Relaxed structures: Fm-3m SrTe(100) on P63/mmc MnTe(10-10)

6 cells of SrTe(100) on 5 of MnTe(10-10), with [001] along [0001]; the film is strained by +2.6% and −1.6% in the plane and +0.1% along its normal. The learned potential PET-MAD placed the film on the substrate, for up to three pairs of terminations. DFT then relaxed up to 6 Å on each side of the interface, with the rest of the substrate held and the rest of the film rigid, and the same atoms of each slab alone.

The interface (70 Mn, 36 Sr and 106 Te atoms), relaxed in r2SCAN+rVV10:
212
Lattice="0 6.5714 0 -20.5633 0 0 0 0 57.6" pbc="T T F"
Te -18.499 1.645 6.611
Te -14.386 1.645 6.611
Te -10.274 1.645 6.611
Te -6.161 1.645 6.611
Te -2.048 1.645 6.611
Mn -20.558 0.162 8.008
Mn -16.445 0.162 8.008
Mn -12.332 0.162 8.008
Mn -8.22 0.162 8.008
Mn -4.107 0.162 8.008
Mn -20.557 3.128 8.01
Mn -16.444 3.128 8.01
Mn -12.331 3.128 8.01
Mn -8.219 3.128 8.01
Mn -4.106 3.128 8.01
Te -18.504 4.931 9.075
Te -14.391 4.931 9.075
Te -10.278 4.931 9.075
Te -6.166 4.931 9.075
Te -2.053 4.931 9.075
Te -16.451 1.643 10.473
Te -12.338 1.643 10.473
Te -8.225 1.643 10.473
Te -4.113 1.643 10.473
Te 0 1.643 10.473
Mn -18.509 3.305 11.631
Mn -14.396 3.305 11.631
Mn -10.284 3.305 11.631
Mn -6.171 3.305 11.631
Mn -2.058 3.305 11.631
Mn -18.508 6.56 11.634
Mn -14.395 6.56 11.634
Mn -10.283 6.56 11.634
Mn -6.17 6.56 11.634
Mn -2.057 6.56 11.634
Te -16.451 4.928 12.879
Te -12.338 4.928 12.879
Te -8.225 4.928 12.879
Te -4.113 4.928 12.879
Te 0 4.928 12.879
Te -18.507 1.643 14.067
Te -14.394 1.643 14.067
Te -10.282 1.643 14.067
Te -6.169 1.643 14.067
Te -2.056 1.643 14.067
Mn -16.451 0 15.254
Mn -12.338 0 15.254
Mn -8.225 0 15.254
Mn -4.113 0 15.254
Mn 0 0 15.254
Mn -16.451 3.286 15.254
Mn -12.338 3.286 15.254
Mn -8.225 3.286 15.254
Mn -4.113 3.286 15.254
Mn 0 3.286 15.254
Te -18.507 4.928 16.441
Te -14.394 4.928 16.441
Te -10.282 4.928 16.441
Te -6.169 4.928 16.441
Te -2.056 4.928 16.441
Te -16.451 1.643 17.628
Te -12.338 1.643 17.628
Te -8.225 1.643 17.628
Te -4.113 1.643 17.628
Te 0 1.643 17.628
Mn -18.507 0 18.816
Mn -14.394 0 18.816
Mn -10.282 0 18.816
Mn -6.169 0 18.816
Mn -2.056 0 18.816
Mn -18.507 3.286 18.816
Mn -14.394 3.286 18.816
Mn -10.282 3.286 18.816
Mn -6.169 3.286 18.816
Mn -2.056 3.286 18.816
Te -16.451 4.928 20.003
Te -12.338 4.928 20.003
Te -8.225 4.928 20.003
Te -4.113 4.928 20.003
Te 0 4.928 20.003
Te -18.507 1.643 21.19
Te -14.394 1.643 21.19
Te -10.282 1.643 21.19
Te -6.169 1.643 21.19
Te -2.056 1.643 21.19
Mn -16.451 0 22.377
Mn -12.338 0 22.377
Mn -8.225 0 22.377
Mn -4.113 0 22.377
Mn 0 0 22.377
Mn -16.451 3.286 22.377
Mn -12.338 3.286 22.377
Mn -8.225 3.286 22.377
Mn -4.113 3.286 22.377
Mn 0 3.286 22.377
Te -18.507 4.928 23.564
Te -14.394 4.928 23.564
Te -10.282 4.928 23.564
Te -6.169 4.928 23.564
Te -2.056 4.928 23.564
Te -16.451 1.643 24.752
Te -12.338 1.643 24.752
Te -8.225 1.643 24.752
Te -4.113 1.643 24.752
Te 0 1.643 24.752
Mn -18.521 0.031 25.983
Mn -14.385 0.034 25.98
Mn -10.287 0.026 25.986
Mn -6.173 0.036 25.977
Mn -2.047 0.027 25.986
Mn -18.495 3.256 25.981
Mn -14.406 3.259 25.985
Mn -10.28 3.251 25.975
Mn -6.166 3.26 25.984
Mn -2.066 3.252 25.977
Te -12.342 4.912 27.079
Te -8.227 4.928 27.074
Te -4.113 4.943 27.077
Te 0 4.899 27.081
Te -16.453 4.958 27.083
Te -18.509 1.645 28.501
Te -10.291 1.578 28.488
Te -2.053 1.596 28.496
Te -14.405 1.686 28.497
Te -6.17 1.706 28.487
Mn -20.551 3.419 29.522
Mn -12.38 3.442 29.511
Mn -16.451 3.52 29.472
Mn -8.201 3.466 29.483
Mn -4.138 3.491 29.472
Mn -0.011 6.338 29.471
Mn -16.469 6.438 29.524
Mn -12.325 6.362 29.474
Mn -8.266 6.388 29.486
Mn -4.083 6.411 29.507
Te -10.288 4.769 30.81
Te -2.06 4.818 30.82
Te -18.513 4.934 30.828
Te -14.4 5.03 30.825
Te -6.175 5.085 30.807
Te -16.756 0.025 34.223
Te -20.202 3.191 34.215
Te -13.319 3.182 34.241
Te -9.901 0.043 34.277
Te -3.076 0.038 34.252
Te -6.492 3.178 34.271
Sr -16.766 3.3 34.333
Sr -9.91 3.313 34.327
Sr -3.055 3.311 34.325
Sr -20.19 6.487 34.327
Sr -13.34 6.48 34.323
Sr -6.484 6.479 34.326
Sr -20.2 3.232 37.59
Sr -13.329 3.23 37.597
Sr -6.489 3.23 37.605
Te -16.768 3.268 37.611
Te -9.914 3.272 37.626
Te -3.054 3.272 37.617
Te -20.191 6.517 37.609
Te -13.343 6.515 37.616
Te -6.483 6.515 37.626
Sr -16.761 6.554 37.593
Sr -9.907 6.557 37.608
Sr -3.068 6.556 37.6
Te -20.194 3.25 40.941
Sr -16.767 3.25 40.941
Te -13.34 3.25 40.941
Sr -9.912 3.25 40.941
Te -6.485 3.25 40.941
Sr -3.058 3.25 40.941
Sr -20.194 6.536 40.941
Te -16.767 6.536 40.941
Sr -13.34 6.536 40.941
Te -9.912 6.536 40.941
Sr -6.485 6.536 40.941
Te -3.058 6.536 40.941
Sr -20.194 3.25 44.285
Te -16.767 3.25 44.285
Sr -13.34 3.25 44.285
Te -9.912 3.25 44.285
Sr -6.485 3.25 44.285
Te -3.058 3.25 44.285
Te -20.194 6.536 44.285
Sr -16.767 6.536 44.285
Te -13.34 6.536 44.285
Sr -9.912 6.536 44.285
Te -6.485 6.536 44.285
Sr -3.058 6.536 44.285
Te -20.191 3.256 47.587
Sr -16.758 3.254 47.63
Te -13.336 3.256 47.587
Sr -9.904 3.254 47.63
Te -6.482 3.256 47.587
Sr -3.049 3.254 47.63
Sr -20.185 6.54 47.63
Te -16.764 6.542 47.587
Sr -13.331 6.54 47.63
Te -9.909 6.542 47.587
Sr -6.476 6.54 47.63
Te -3.055 6.542 47.587
Sr -20.19 3.254 50.839
Sr -13.335 3.254 50.839
Sr -6.481 3.254 50.839
Sr -16.763 6.54 50.839
Sr -9.908 6.54 50.839
Sr -3.054 6.54 50.839
Te -16.764 3.256 50.967
Te -9.909 3.256 50.967
Te -3.055 3.256 50.967
Te -20.191 6.542 50.967
Te -13.336 6.542 50.967
Te -6.482 6.542 50.967

The strained slab of Fm-3m SrTe(100) alone (36 Sr and 36 Te atoms), relaxed in r2SCAN+rVV10:
72
Lattice="0 6.5714 0 -20.5633 0 0 0 0 30.24" pbc="T T F"
Te -20.194 3.251 6.767
Te -13.34 3.251 6.767
Te -6.485 3.251 6.767
Te -16.767 6.537 6.767
Te -9.913 6.537 6.767
Te -3.058 6.537 6.767
Sr -16.766 3.249 6.894
Sr -9.912 3.249 6.894
Sr -3.058 3.249 6.894
Sr -20.194 6.534 6.894
Sr -13.339 6.534 6.894
Sr -6.485 6.534 6.894
Sr -20.195 3.247 10.103
Te -16.767 3.249 10.146
Sr -13.34 3.247 10.103
Te -9.913 3.249 10.146
Sr -6.486 3.247 10.103
Te -3.058 3.249 10.146
Te -20.195 6.535 10.146
Sr -16.767 6.533 10.103
Te -13.34 6.535 10.146
Sr -9.913 6.533 10.103
Te -6.486 6.535 10.146
Sr -3.058 6.533 10.103
Te -20.197 3.245 13.448
Sr -16.77 3.245 13.448
Te -13.343 3.245 13.448
Sr -9.916 3.245 13.448
Te -6.488 3.245 13.448
Sr -3.061 3.245 13.448
Sr -20.197 6.531 13.448
Te -16.77 6.531 13.448
Sr -13.343 6.531 13.448
Te -9.916 6.531 13.448
Sr -6.488 6.531 13.448
Te -3.061 6.531 13.448
Sr -20.197 3.245 16.791
Te -16.77 3.245 16.791
Sr -13.343 3.245 16.791
Te -9.916 3.245 16.791
Sr -6.488 3.245 16.791
Te -3.061 3.245 16.791
Te -20.197 6.531 16.791
Sr -16.77 6.531 16.791
Te -13.343 6.531 16.791
Sr -9.916 6.531 16.791
Te -6.488 6.531 16.791
Sr -3.061 6.531 16.791
Sr -16.761 3.249 20.137
Sr -9.907 3.249 20.137
Sr -3.052 3.249 20.137
Te -20.194 3.251 20.093
Te -13.34 3.251 20.093
Te -6.485 3.251 20.093
Sr -20.189 6.535 20.137
Te -16.767 6.537 20.093
Sr -13.334 6.535 20.137
Te -9.912 6.537 20.093
Sr -6.48 6.535 20.137
Te -3.058 6.537 20.093
Sr -20.193 3.249 23.346
Sr -13.339 3.249 23.346
Sr -6.484 3.249 23.346
Sr -16.766 6.535 23.346
Sr -9.911 6.535 23.346
Sr -3.057 6.535 23.346
Te -16.767 3.252 23.473
Te -9.912 3.252 23.473
Te -3.058 3.252 23.473
Te -20.194 6.537 23.473
Te -13.34 6.537 23.473
Te -6.485 6.537 23.473
